Relaxed crystal structures

Na4AuTl (Fmmm), relaxed in r2SCAN:
{"group": "Fmmm", "cell": {"a": 5.481, "b": 9.885, "c": 23.313}, "sites": [["Na", "8h", 0, 0.1637, 0], ["Na", "8i", 0, 0, 0.2949], ["Na", "16m", 0, 0.1675, 0.1379], ["Au", "8f", 0.25, 0.25, 0.25], ["Tl", "8i", 0, 0, 0.4342]]}

AuTlAl4 (P4/mmm), relaxed in PBE:
{"group": "P4/mmm", "cell": {"a": 4.343, "c": 6.689}, "sites": [["Au", "1a", 0, 0, 0], ["Tl", "1d", 0.5, 0.5, 0.5], ["Al", "4i", 0, 0.5, 0.2227]]}

NiAuAl4 (I41/amd), relaxed in r2SCAN:
{"group": "I4_1/amd", "origin": 1, "cell": {"a": 5.872, "c": 11.512}, "sites": [["Au", "4a", 0, 0, 0], ["Ni", "4b", 0, 0, 0.5], ["Al", "16f", 0.2728, 0.25, 0.125]]}

RhAuAl4 (I41/amd), relaxed in r2SCAN:
{"group": "I4_1/amd", "origin": 1, "cell": {"a": 5.964, "c": 11.748}, "sites": [["Au", "4a", 0, 0, 0], ["Rh", "4b", 0, 0, 0.5], ["Al", "16f", 0.2666, 0.25, 0.125]]}

PtAuAl4 (R-3m), relaxed in r2SCAN:
{"group": "R-3m", "cell": {"a": 4.216, "c": 20.636}, "sites": [["Au", "3a", 0, 0, 0], ["Pt", "3b", 0, 0, 0.5], ["Al", "6c", 0, 0, 0.1284], ["Al", "6c", 0, 0, 0.3778]]}

CuAuAl4 (I41/amd), relaxed in r2SCAN:
{"group": "I4_1/amd", "origin": 1, "cell": {"a": 5.903, "c": 11.655}, "sites": [["Au", "4a", 0, 0, 0], ["Cu", "4b", 0, 0, 0.5], ["Al", "16f", 0.2646, 0.25, 0.125]]}
